Relaxed structures from a DFT study of La in place of Hf at the 180° domain wall on (110) in polar orthorhombic (Pca21) Hf0.5Zr0.5O2

They can include metastable forms and reference structures, such as a clean host or a free molecule. Learned potentials proposed many of the starting structures, and made any amorphous part.

The defect with the wall at one place (Hf35LaO144Zr36, charge -1), relaxed in r2SCAN+rVV10:
216
Lattice="10.1258 0 0 5.0629 7.2776 0 0.0004 -2.2373 32.5797" pbc="T T T"
O 2.206 2.002 0.06
O 7.269 2.003 0.06
Zr 7.657 3.932 0.73
Zr 12.719 3.932 0.73
Zr 2.404 0.141 0.845
Zr 7.466 0.141 0.845
O 4.569 2.891 1.04
O 9.631 2.891 1.041
O 6.294 5.617 1.034
O 11.357 5.617 1.033
O 8.835 5.655 1.132
O 13.898 5.654 1.133
O 3.734 0.575 2.467
O 8.797 0.575 2.467
O 6.978 3.263 2.53
O 12.04 3.263 2.53
O 1.193 0.6 2.643
O 6.256 0.6 2.643
Hf 5.02 6.087 2.755
Hf 10.083 6.087 2.754
Hf 5.044 2.305 2.907
Hf 10.107 2.305 2.908
O 4.423 4.247 3.413
O 9.486 4.247 3.413
O 6.916 5.751 3.756
O 11.979 5.751 3.756
Zr 2.501 0.45 4.333
Zr 7.564 0.45 4.333
Zr 7.575 3.96 4.45
Zr 12.637 3.96 4.45
O 3.781 2.116 4.632
O 8.844 2.116 4.632
O 6.299 2.23 4.714
O 11.362 2.23 4.714
O 9.419 6.656 4.664
O 14.482 6.656 4.665
O 3.777 4.308 6.117
O 8.841 4.308 6.118
O 1.809 -0.166 6.157
O 6.872 -0.166 6.157
O 6.291 4.428 6.192
O 11.353 4.428 6.192
Hf 5.04 2.587 6.378
Hf 10.103 2.587 6.379
Hf 5.024 6.091 6.509
Hf 10.087 6.091 6.508
O 4.389 0.778 7.026
O 9.452 0.778 7.027
O 6.936 2.281 7.367
O 11.999 2.281 7.366
Zr 7.56 4.233 7.929
Zr 12.622 4.234 7.928
Zr 2.467 0.46 8.08
Zr 7.531 0.46 8.079
O 8.784 5.943 8.182
O 13.848 5.943 8.182
O 4.453 3.235 8.288
O 9.517 3.235 8.289
O 6.233 5.963 8.374
O 11.296 5.962 8.373
O 1.201 0.889 9.696
O 6.263 0.889 9.694
O 3.753 0.936 9.8
O 8.816 0.937 9.802
O 7.078 3.594 9.776
O 12.139 3.592 9.775
Hf 9.966 6.41 9.98
Hf 15.029 6.41 9.982
Hf 5.106 2.609 10.108
Hf 10.167 2.609 10.113
O 4.738 4.536 10.719
O 9.8 4.537 10.72
O 7.906 6.13 10.853
O 12.968 6.129 10.851
Zr 2.455 0.777 11.552
Zr 7.519 0.777 11.552
Zr 7.709 4.271 11.662
Zr 12.769 4.269 11.658
O 0.479 -0.257 11.842
O 5.543 -0.257 11.839
O 3.816 2.467 11.83
O 8.879 2.468 11.836
O 6.34 2.506 11.924
O 11.401 2.502 11.928
O 11.427 4.7 13.248
O 3.139 0.108 13.334
O 8.2 0.109 13.329
O 6.375 4.706 13.257
O 8.916 4.725 13.447
O 13.981 4.727 13.439
Hf 5.094 2.935 13.56
Hf 10.156 2.931 13.578
Hf 5.067 -0.846 13.72
Hf 10.134 -0.846 13.726
O 5.703 1.094 14.195
O 10.768 1.091 14.205
O 3.216 2.586 14.557
O 8.274 2.589 14.566
Zr 12.666 4.583 15.135
Zr 7.623 4.576 15.155
Zr 2.536 0.81 15.278
Zr 7.594 0.809 15.279
O 1.274 -1.037 15.439
O 6.328 -1.045 15.425
O 5.78 3.494 15.448
O 3.82 -0.909 15.525
O 8.884 -0.888 15.517
O 10.824 3.487 15.471
O 6.316 1.099 16.913
O 11.392 1.153 16.941
O 8.341 4.005 16.947
O 13.376 4.03 16.899
O 3.809 1.242 17.017
O 8.871 1.277 17.046
Hf 5.073 -0.575 17.211
Hf 10.138 -0.573 17.209
Hf 5.063 2.936 17.274
Hf 10.139 2.94 17.346
O 5.745 4.896 17.811
O 10.824 4.888 17.818
O 8.291 -0.891 18.216
O 3.235 -0.883 18.258
Zr 2.541 1.072 18.788
Zr 7.633 1.055 18.792
O 6.412 2.752 18.851
Zr 7.607 4.594 18.923
Zr 12.654 4.601 18.91
O 3.721 2.873 18.977
O 10.796 0.021 19.125
O 11.37 2.749 19.073
O 5.761 0.003 19.154
O 8.888 2.878 19.172
O 8.332 0.496 20.612
O 3.341 0.566 20.619
O 11.38 4.9 20.602
O 6.41 5.071 20.593
O 8.89 5.005 20.705
O 13.861 5.111 20.693
La 5.071 3.055 20.842
Hf 10.14 3.176 20.867
Hf 5.11 -0.629 21.012
Hf 10.151 -0.587 20.985
O 10.805 1.353 21.5
O 5.882 1.155 21.634
O 8.266 2.866 21.896
O 13.089 2.887 21.973
Zr 7.637 4.836 22.456
Zr 12.663 4.831 22.462
Zr 2.526 1.045 22.592
Zr 7.667 1.041 22.594
O 6.358 -0.851 22.826
O 1.289 -0.753 22.769
O 3.842 -0.656 22.822
O 8.921 -0.654 22.843
O 10.707 3.803 22.806
O 5.858 3.814 22.947
O 6.378 1.399 24.294
O 11.419 1.432 24.277
O 8.314 4.263 24.312
O 13.382 4.253 24.302
O 3.85 1.54 24.35
O 8.915 1.538 24.389
Hf 5.104 -0.297 24.499
Hf 10.164 -0.297 24.518
Hf 10.148 3.234 24.649
Hf 5.108 3.219 24.672
O 5.743 5.19 25.22
O 10.817 5.171 25.188
O 3.24 -0.591 25.549
O 8.311 -0.599 25.564
Zr 2.572 1.365 26.086
Zr 7.632 1.358 26.093
Zr 7.629 4.885 26.214
Zr 12.694 4.874 26.21
O 6.355 3.036 26.395
O 11.416 3.035 26.385
O 5.768 0.284 26.456
O 10.842 0.299 26.461
O 3.829 3.136 26.498
O 8.892 3.141 26.492
O 8.314 0.748 27.945
O 3.25 0.752 27.939
O 6.36 5.218 27.907
O 11.423 5.216 27.899
O 8.907 5.342 27.97
O 13.97 5.339 27.973
Hf 5.091 3.506 28.143
Hf 10.155 3.503 28.134
Hf 5.102 -0.269 28.271
Hf 10.166 -0.269 28.272
O 5.738 1.7 28.811
O 10.8 1.701 28.814
O 8.259 3.2 29.152
O 13.324 3.2 29.157
Zr 7.631 5.152 29.693
Zr 12.691 5.152 29.692
Zr 2.589 1.378 29.838
Zr 7.653 1.378 29.84
O 1.332 -0.419 29.965
O 6.395 -0.419 29.965
O 5.672 4.15 30.072
O 10.732 4.152 30.068
O 3.881 -0.402 30.159
O 8.945 -0.403 30.161
O 3.849 1.801 31.48
O 8.912 1.802 31.48
O 6.36 1.85 31.581
O 11.423 1.85 31.58
O 8.1 4.505 31.558
O 13.162 4.505 31.558
Hf 5.213 0.045 31.745
Hf 10.276 0.045 31.745
Hf 5.008 3.525 31.874
Hf 10.072 3.526 31.871
O 0.314 -1.828 32.509
O 5.377 -1.827 32.508

The defect with the wall at one place (Hf35LaO144Zr36, charge -1), relaxed in r2SCAN+rVV10:
216
Lattice="10.1258 0 0 5.0629 7.2776 0 0.0004 -2.2373 32.5797" pbc="T T T"
O 2.267 2.018 0.01
O 7.331 2.017 0.008
Zr 7.718 3.943 0.709
Zr 12.782 3.943 0.708
Zr 2.465 0.159 0.819
Zr 7.531 0.158 0.815
O 4.631 2.908 0.999
O 9.694 2.908 0.996
O 6.358 5.634 0.992
O 11.421 5.633 0.986
O 8.898 5.672 1.081
O 13.961 5.668 1.085
O 3.799 0.595 2.414
O 8.872 0.588 2.405
O 7.037 3.275 2.486
O 12.098 3.275 2.491
O 1.258 0.614 2.603
O 6.319 0.616 2.595
Hf 5.081 6.097 2.735
Hf 10.143 6.101 2.718
Hf 5.103 2.32 2.883
Hf 10.17 2.321 2.877
O 4.469 4.257 3.362
O 9.534 4.26 3.352
O 6.964 5.755 3.723
O 12.021 5.752 3.714
Zr 2.551 0.464 4.311
Zr 7.634 0.472 4.291
Zr 7.643 3.975 4.435
Zr 12.7 3.975 4.435
O 3.837 2.129 4.596
O 8.909 2.122 4.582
O 9.458 6.66 4.605
O 14.539 6.654 4.628
O 6.353 2.277 4.674
O 11.417 2.257 4.681
O 1.835 -0.108 6.103
O 6.925 -0.083 6.056
O 3.845 4.32 6.097
O 8.921 4.266 6.069
O 6.366 4.443 6.202
O 11.428 4.408 6.174
Hf 5.099 2.594 6.366
Hf 10.164 2.591 6.368
Hf 10.174 6.101 6.431
Hf 5.099 6.106 6.502
O 4.43 0.785 6.968
O 9.476 0.777 6.975
O 6.947 2.275 7.372
O 12.002 2.283 7.414
Zr 7.604 4.221 7.948
Zr 12.696 4.238 7.945
O 8.825 5.918 8.007
Zr 2.566 0.482 8.08
Zr 7.646 0.49 8.066
O 11.516 6.039 8.134
O 13.992 5.915 8.229
O 4.441 3.188 8.282
O 9.476 3.168 8.31
O 6.349 6.044 8.328
O 3.764 0.96 9.749
O 8.92 0.788 9.758
O 6.438 0.999 9.848
O 6.904 3.661 9.768
O 11.895 3.733 9.775
O 1.283 0.894 9.861
La 10.166 6.222 9.998
Hf 5.097 6.341 10.024
Hf 5.086 2.579 10.141
Hf 10.126 2.537 10.168
O 4.43 4.519 10.656
O 9.353 4.321 10.788
O 6.97 6.032 11.052
O 12.272 6.053 11.13
Zr 2.536 0.724 11.613
Zr 7.636 0.718 11.619
Zr 12.71 4.211 11.748
Zr 7.569 4.206 11.75
O 3.821 2.413 11.926
O 9.592 -0.309 11.962
O 8.878 2.316 11.982
O 6.315 2.512 11.999
O 11.394 2.51 11.978
O 4.316 -0.297 12.103
O 8.858 4.564 13.45
O 13.943 4.598 13.433
O 6.917 0.141 13.458
O 1.859 0.15 13.468
O 6.32 4.703 13.545
O 11.385 4.705 13.506
Hf 5.071 2.868 13.675
Hf 10.131 2.868 13.656
Hf 5.064 -0.894 13.829
Hf 10.15 -0.879 13.806
O 9.481 1.058 14.344
O 4.43 1.077 14.377
O 6.924 2.566 14.721
O 11.995 2.574 14.705
Zr 7.603 4.523 15.25
Zr 12.663 4.53 15.242
Zr 2.543 0.772 15.37
Zr 7.604 0.761 15.366
O 13.945 6.201 15.542
O 1.279 -0.971 15.647
O 9.467 3.449 15.612
O 4.393 3.465 15.617
O 8.88 6.201 15.551
O 6.343 -0.977 15.654
O 3.812 1.105 17.063
O 8.875 1.104 17.055
O 6.328 1.227 17.13
O 11.391 1.23 17.126
O 6.921 3.913 17.102
O 11.986 3.917 17.095
Hf 5.081 -0.607 17.3
Hf 10.143 -0.609 17.29
Hf 5.069 2.897 17.428
Hf 10.133 2.897 17.428
O 4.435 4.867 17.97
O 9.497 4.865 17.967
O 1.913 -0.912 18.309
O 6.975 -0.912 18.313
Zr 2.542 1.039 18.849
Zr 7.607 1.04 18.849
Zr 7.582 4.543 18.996
Zr 12.646 4.543 18.994
O 3.777 2.746 19.122
O 8.84 2.746 19.121
O 4.5 0.037 19.229
O 9.566 0.04 19.224
O 6.291 2.762 19.318
O 11.354 2.763 19.315
O 6.323 4.967 20.636
O 11.387 4.966 20.636
O 2.072 0.393 20.715
O 7.136 0.393 20.715
O 8.876 5.015 20.738
O 13.939 5.015 20.737
Hf 4.96 3.21 20.902
Hf 10.023 3.211 20.901
Hf 5.165 -0.587 21.03
Hf 10.226 -0.586 21.028
O 4.797 1.338 21.665
O 9.859 1.338 21.664
O 7.966 2.931 21.796
O 13.029 2.93 21.796
Zr 7.579 4.86 22.466
Zr 12.643 4.86 22.466
Zr 2.707 1.069 22.581
Zr 7.77 1.069 22.581
O 3.879 -0.733 22.77
O 8.942 -0.732 22.769
O 5.605 3.819 22.777
O 10.668 3.819 22.777
O 1.338 -0.695 22.869
O 6.401 -0.696 22.869
O 6.439 1.503 24.203
O 11.502 1.503 24.203
O 8.259 4.191 24.267
O 13.322 4.192 24.267
O 3.917 1.528 24.379
O 8.98 1.528 24.379
Hf 5.153 -0.263 24.491
Hf 10.216 -0.263 24.49
Hf 5.129 3.233 24.644
Hf 10.192 3.233 24.644
O 5.75 5.175 25.149
O 10.813 5.175 25.149
O 3.258 -0.599 25.493
O 8.321 -0.599 25.492
Zr 2.61 1.378 26.07
Zr 7.673 1.378 26.069
Zr 7.662 4.888 26.187
Zr 12.725 4.888 26.187
O 5.818 0.307 26.401
O 10.881 0.306 26.401
O 6.393 3.044 26.369
O 11.455 3.044 26.368
O 3.874 3.159 26.451
O 8.937 3.159 26.451
O 3.302 0.762 27.893
O 8.365 0.763 27.893
O 6.396 5.236 27.854
O 11.459 5.236 27.854
O 8.946 5.356 27.929
O 14.009 5.356 27.928
Hf 5.133 3.515 28.116
Hf 10.196 3.515 28.114
Hf 5.15 -0.259 28.245
Hf 10.213 -0.258 28.245
O 5.785 1.706 28.764
O 10.848 1.707 28.763
O 8.301 3.209 29.103
O 13.364 3.209 29.103
Zr 7.677 5.162 29.665
Zr 12.741 5.162 29.664
Zr 2.643 1.389 29.816
Zr 7.706 1.388 29.816
O 1.389 -0.406 29.918
O 6.452 -0.406 29.919
O 5.72 4.163 30.026
O 10.784 4.164 30.024
O 3.941 -0.386 30.111
O 9.004 -0.387 30.11
O 3.91 1.818 31.433
O 8.973 1.818 31.431
O 6.421 1.865 31.538
O 11.484 1.864 31.536
O 8.159 4.522 31.512
O 13.223 4.52 31.511
Hf 5.271 0.061 31.718
Hf 10.334 0.061 31.717
Hf 10.132 3.538 31.845
Hf 5.07 3.537 31.85
O 0.374 -1.813 32.457
O 5.436 -1.813 32.456

The defect with the wall at one place (Hf35LaO144Zr36, charge -1), relaxed in r2SCAN+rVV10:
216
Lattice="10.1258 0 0 5.0629 7.2776 0 0.0004 -2.2373 32.5797" pbc="T T T"
O 2.207 2.005 0.046
O 7.27 2.005 0.046
Zr 7.658 3.934 0.725
Zr 12.721 3.934 0.725
Zr 2.405 0.144 0.839
Zr 7.467 0.144 0.838
O 4.568 2.893 1.029
O 9.631 2.893 1.029
O 6.296 5.62 1.02
O 11.358 5.62 1.021
O 8.837 5.658 1.119
O 13.9 5.658 1.118
O 3.736 0.577 2.455
O 8.799 0.577 2.454
O 6.976 3.266 2.518
O 12.039 3.265 2.518
O 1.194 0.602 2.63
O 6.257 0.602 2.63
Hf 5.021 6.087 2.748
Hf 10.084 6.087 2.749
Hf 5.043 2.306 2.901
Hf 10.106 2.305 2.901
O 4.421 4.248 3.398
O 9.485 4.248 3.399
O 6.915 5.751 3.743
O 11.979 5.751 3.741
Zr 2.501 0.449 4.328
Zr 7.563 0.45 4.326
Zr 7.574 3.961 4.446
Zr 12.636 3.96 4.446
O 3.779 2.118 4.62
O 8.841 2.119 4.62
O 6.297 2.232 4.7
O 11.36 2.231 4.701
O 9.419 6.657 4.654
O 14.482 6.658 4.651
O 1.81 -0.165 6.145
O 6.869 -0.164 6.143
O 3.779 4.309 6.104
O 8.841 4.31 6.107
O 6.292 4.429 6.181
O 11.354 4.429 6.179
Hf 5.041 2.587 6.373
Hf 10.103 2.588 6.374
Hf 5.025 6.091 6.499
Hf 10.085 6.089 6.506
O 4.388 0.778 7.014
O 9.451 0.778 7.01
O 6.94 2.283 7.349
O 12.001 2.281 7.349
Zr 7.559 4.233 7.925
Zr 12.622 4.232 7.923
Zr 2.468 0.462 8.076
Zr 7.526 0.46 8.07
O 8.782 5.945 8.176
O 13.845 5.945 8.164
O 4.455 3.237 8.275
O 9.519 3.239 8.279
O 6.231 5.964 8.361
O 11.295 5.959 8.361
O 1.2 0.892 9.681
O 6.249 0.893 9.668
O 3.748 0.941 9.795
O 8.814 0.942 9.78
O 7.075 3.594 9.768
O 12.149 3.579 9.764
Hf 9.968 6.412 9.984
Hf 15.022 6.413 9.963
Hf 5.094 2.614 10.109
Hf 10.171 2.612 10.107
O 4.734 4.543 10.702
O 9.826 4.54 10.712
O 12.962 6.129 10.827
O 7.921 6.129 10.856
Zr 7.509 0.789 11.525
Zr 2.464 0.782 11.55
Zr 7.7 4.266 11.661
Zr 12.757 4.277 11.657
O 0.492 -0.253 11.816
O 5.544 -0.26 11.841
O 3.809 2.478 11.829
O 8.875 2.482 11.817
O 6.322 2.491 11.914
O 11.397 2.504 11.928
O 6.356 4.656 13.233
O 3.174 0.149 13.327
O 8.193 0.162 13.279
O 11.432 4.704 13.271
O 8.908 4.734 13.441
O 13.969 4.703 13.415
Hf 5.087 2.932 13.577
Hf 10.148 2.929 13.579
Hf 10.112 -0.852 13.673
Hf 5.059 -0.844 13.735
O 5.697 1.094 14.224
O 10.745 1.096 14.216
O 8.257 2.587 14.546
O 3.205 2.595 14.594
Zr 7.628 4.549 15.158
Zr 12.662 4.564 15.152
O 1.339 -1.047 15.253
Zr 2.53 0.803 15.292
Zr 7.571 0.811 15.272
O 8.774 -0.92 15.357
O 6.301 -1.046 15.466
O 3.815 -0.914 15.546
O 5.757 3.496 15.498
O 10.793 3.515 15.475
O 6.307 1.12 16.972
O 11.464 1.29 16.967
O 8.329 3.98 16.97
O 13.46 4.05 16.98
O 3.818 1.217 17.067
O 8.787 1.327 17.057
La 10.123 -0.725 17.22
Hf 5.073 -0.611 17.236
Hf 5.103 2.861 17.373
Hf 10.144 2.902 17.351
O 10.795 4.838 17.868
O 5.886 4.642 17.978
O 3.197 -0.922 18.265
O 8.009 -0.901 18.339
Zr 2.572 1.048 18.823
Zr 7.593 1.045 18.83
Zr 7.662 4.53 18.956
Zr 12.644 4.533 18.957
O 11.412 2.736 19.14
O 5.635 0.019 19.174
O 6.352 2.643 19.19
O 3.84 2.835 19.182
O 8.917 2.836 19.205
O 10.917 0.03 19.319
O 11.413 4.924 20.638
O 3.247 0.476 20.682
O 8.315 0.465 20.669
O 6.371 4.89 20.651
O 13.972 5.03 20.716
O 8.911 5.027 20.756
Hf 5.102 3.193 20.864
Hf 10.162 3.193 20.884
Hf 5.081 -0.553 21.016
Hf 10.167 -0.568 21.041
O 5.756 1.383 21.553
O 10.805 1.402 21.591
O 3.244 2.894 21.916
O 8.315 2.886 21.932
Zr 12.695 4.856 22.45
Zr 7.628 4.849 22.457
Zr 2.563 1.102 22.584
Zr 7.629 1.09 22.58
O 1.292 -0.75 22.76
O 6.353 -0.75 22.75
O 5.769 3.767 22.814
O 10.844 3.783 22.821
O 3.83 -0.635 22.864
O 8.892 -0.642 22.871
O 6.362 1.428 24.275
O 11.425 1.429 24.284
O 8.312 4.249 24.291
O 13.373 4.253 24.285
O 3.843 1.548 24.37
O 8.906 1.545 24.374
Hf 5.101 -0.284 24.5
Hf 10.164 -0.282 24.51
Hf 5.098 3.226 24.636
Hf 10.162 3.226 24.637
O 5.763 5.179 25.144
O 10.825 5.181 25.147
O 3.251 -0.594 25.56
O 8.315 -0.594 25.564
Zr 2.57 1.365 26.09
Zr 7.63 1.366 26.09
Zr 7.63 4.882 26.205
Zr 12.692 4.881 26.203
O 5.777 0.289 26.448
O 6.349 3.042 26.368
O 11.412 3.042 26.37
O 10.843 0.286 26.452
O 8.894 3.149 26.478
O 3.831 3.15 26.476
O 3.257 0.758 27.933
O 8.32 0.758 27.933
O 6.355 5.216 27.883
O 11.418 5.217 27.882
O 8.904 5.344 27.963
O 13.967 5.343 27.963
Hf 5.088 3.506 28.131
Hf 10.152 3.505 28.131
Hf 5.102 -0.267 28.265
Hf 10.163 -0.268 28.268
O 5.743 1.703 28.794
O 10.805 1.703 28.795
O 8.259 3.201 29.14
O 13.322 3.201 29.139
Zr 7.628 5.152 29.686
Zr 12.69 5.152 29.686
Zr 2.59 1.379 29.835
Zr 7.653 1.38 29.835
O 6.396 -0.417 29.95
O 1.333 -0.417 29.951
O 3.883 -0.399 30.149
O 8.945 -0.399 30.149
O 5.67 4.154 30.056
O 10.734 4.154 30.057
O 3.851 1.806 31.467
O 8.914 1.806 31.468
O 8.101 4.508 31.546
O 13.164 4.508 31.545
O 6.361 1.853 31.569
O 11.424 1.853 31.569
Hf 5.214 0.048 31.739
Hf 10.277 0.048 31.74
Hf 5.011 3.528 31.866
Hf 10.073 3.528 31.866
O 0.314 -1.825 32.494
O 5.377 -1.825 32.494

The defect with the wall at one place (Hf35LaO144Zr36, charge -1), relaxed in r2SCAN+rVV10:
216
Lattice="10.1258 0 0 5.0629 7.2776 0 0.0004 -2.2373 32.5797" pbc="T T T"
O 2.21 2.006 0.047
O 7.273 2.006 0.046
Zr 7.66 3.934 0.726
Zr 12.723 3.934 0.726
Zr 2.409 0.145 0.838
Zr 7.471 0.146 0.838
O 4.573 2.896 1.03
O 9.636 2.896 1.03
O 6.299 5.621 1.02
O 11.362 5.621 1.02
O 8.84 5.657 1.119
O 13.902 5.657 1.118
O 3.744 0.579 2.449
O 8.806 0.579 2.448
O 6.981 3.266 2.521
O 12.044 3.266 2.521
O 1.2 0.603 2.632
O 6.263 0.603 2.632
Hf 5.025 6.088 2.746
Hf 10.088 6.088 2.747
Hf 5.051 2.309 2.9
Hf 10.113 2.309 2.901
O 4.422 4.249 3.398
O 9.485 4.248 3.399
O 6.913 5.746 3.746
O 11.977 5.746 3.745
Zr 2.509 0.453 4.324
Zr 7.572 0.453 4.324
Zr 7.581 3.966 4.451
Zr 12.644 3.966 4.451
O 3.785 2.121 4.618
O 8.848 2.121 4.618
O 9.42 6.649 4.647
O 14.483 6.651 4.646
O 6.302 2.244 4.708
O 11.365 2.243 4.708
O 1.815 -0.153 6.124
O 6.877 -0.153 6.124
O 3.785 4.308 6.114
O 8.848 4.308 6.116
O 6.302 4.422 6.217
O 11.364 4.422 6.217
Hf 5.038 2.588 6.373
Hf 10.101 2.587 6.374
Hf 5.035 6.095 6.498
Hf 10.098 6.094 6.501
O 4.367 0.768 6.977
O 9.431 0.768 6.978
O 6.891 2.274 7.395
O 11.956 2.273 7.391
Zr 7.567 4.234 7.958
Zr 12.629 4.233 7.958
Zr 2.502 0.473 8.07
Zr 7.562 0.474 8.072
O 8.839 5.915 8.21
O 13.901 5.917 8.207
O 4.358 3.159 8.289
O 9.423 3.162 8.29
O 6.292 6.025 8.312
O 11.354 6.025 8.313
O 3.784 0.811 9.715
O 8.838 0.82 9.715
O 1.227 0.942 9.8
O 6.29 0.942 9.805
O 6.87 3.632 9.774
O 11.932 3.628 9.771
Hf 5.038 6.379 9.989
Hf 10.107 6.373 10.003
Hf 5.026 2.606 10.133
Hf 10.086 2.603 10.134
O 4.374 4.575 10.616
O 9.44 4.571 10.628
O 6.915 6.068 10.987
O 11.995 6.069 10.976
Zr 2.508 0.753 11.539
Zr 7.547 0.749 11.552
Zr 7.534 4.248 11.708
Zr 12.599 4.251 11.707
O 3.73 2.453 11.8
O 8.786 2.454 11.802
O 4.457 -0.258 11.904
O 9.499 -0.24 11.888
O 6.232 2.48 11.985
O 11.298 2.493 11.989
O 6.271 4.652 13.312
O 11.337 4.688 13.329
O 7.02 0.136 13.382
O 2.035 0.159 13.364
O 8.825 4.726 13.423
O 13.897 4.682 13.379
Hf 4.918 2.923 13.624
Hf 9.977 2.913 13.617
Hf 0.064 -0.881 13.686
Hf 5.1 -0.873 13.753
O 4.729 1.049 14.367
O 9.833 1.051 14.361
O 2.85 2.647 14.508
O 7.904 2.627 14.457
O 8.779 -1.012 15.243
Zr 7.555 4.549 15.189
Zr 12.577 4.559 15.169
Zr 2.647 0.777 15.308
Zr 7.678 0.787 15.29
O 1.352 -1.012 15.396
O 3.836 -1.031 15.493
O 5.556 3.531 15.511
O 10.582 3.548 15.483
O 6.325 -0.99 15.582
O 6.341 1.182 16.935
O 11.499 1.331 16.915
O 8.213 3.906 16.995
O 13.361 4.001 16.992
O 3.846 1.189 17.099
O 8.813 1.306 17.096
La 10.107 -0.715 17.215
Hf 5.091 -0.597 17.245
Hf 5.085 2.866 17.397
Hf 10.123 2.899 17.369
O 10.728 4.831 17.903
O 5.805 4.652 18.044
O 3.166 -0.932 18.239
O 7.956 -0.903 18.307
Zr 2.556 1.045 18.823
Zr 7.581 1.054 18.835
Zr 7.634 4.534 18.96
Zr 12.622 4.532 18.957
O 5.623 0.036 19.168
O 6.342 2.643 19.214
O 11.398 2.73 19.152
O 3.82 2.826 19.193
O 8.899 2.837 19.221
O 10.895 0.04 19.308
O 11.395 4.93 20.642
O 3.228 0.468 20.678
O 8.297 0.457 20.667
O 6.356 4.9 20.665
O 13.955 5.032 20.713
O 8.894 5.029 20.756
Hf 5.087 3.197 20.867
Hf 10.148 3.195 20.886
Hf 5.068 -0.552 21.016
Hf 10.156 -0.566 21.04
O 5.736 1.381 21.559
O 10.789 1.4 21.594
O 3.228 2.895 21.918
O 8.3 2.886 21.937
Zr 7.616 4.851 22.46
Zr 12.682 4.858 22.45
Zr 2.55 1.102 22.585
Zr 7.616 1.09 22.581
O 1.281 -0.748 22.764
O 6.341 -0.75 22.752
O 5.756 3.767 22.817
O 10.832 3.784 22.823
O 3.82 -0.634 22.863
O 8.882 -0.641 22.869
O 6.353 1.428 24.277
O 11.416 1.431 24.285
O 8.303 4.25 24.294
O 13.364 4.254 24.285
O 3.834 1.549 24.37
O 8.897 1.545 24.374
Hf 5.092 -0.283 24.501
Hf 10.155 -0.281 24.51
Hf 5.089 3.226 24.638
Hf 10.153 3.226 24.639
O 5.755 5.18 25.146
O 10.817 5.182 25.149
O 3.243 -0.593 25.56
O 8.307 -0.594 25.564
Zr 2.562 1.366 26.091
Zr 7.623 1.366 26.091
Zr 7.624 4.882 26.206
Zr 12.685 4.882 26.203
O 5.771 0.289 26.448
O 6.342 3.043 26.37
O 11.405 3.043 26.371
O 10.836 0.287 26.452
O 8.888 3.149 26.48
O 3.824 3.15 26.477
O 3.253 0.758 27.934
O 8.316 0.759 27.933
O 6.351 5.217 27.884
O 11.414 5.218 27.883
O 8.9 5.345 27.963
O 13.963 5.344 27.963
Hf 5.084 3.506 28.131
Hf 10.148 3.506 28.131
Hf 5.098 -0.267 28.266
Hf 10.16 -0.268 28.269
O 5.74 1.704 28.795
O 10.803 1.703 28.796
O 8.257 3.202 29.141
O 13.319 3.201 29.14
Zr 7.626 5.152 29.686
Zr 12.688 5.152 29.686
Zr 2.589 1.38 29.836
Zr 7.652 1.38 29.836
O 1.332 -0.417 29.951
O 6.395 -0.416 29.951
O 3.881 -0.399 30.149
O 8.944 -0.399 30.15
O 5.669 4.153 30.056
O 10.733 4.154 30.057
O 3.852 1.806 31.467
O 8.915 1.806 31.468
O 8.103 4.509 31.545
O 13.165 4.509 31.545
O 6.362 1.853 31.569
O 11.425 1.852 31.57
Hf 5.214 0.049 31.739
Hf 10.277 0.049 31.74
Hf 5.012 3.529 31.866
Hf 10.075 3.529 31.866
O 0.316 -1.824 32.494
O 5.379 -1.824 32.494
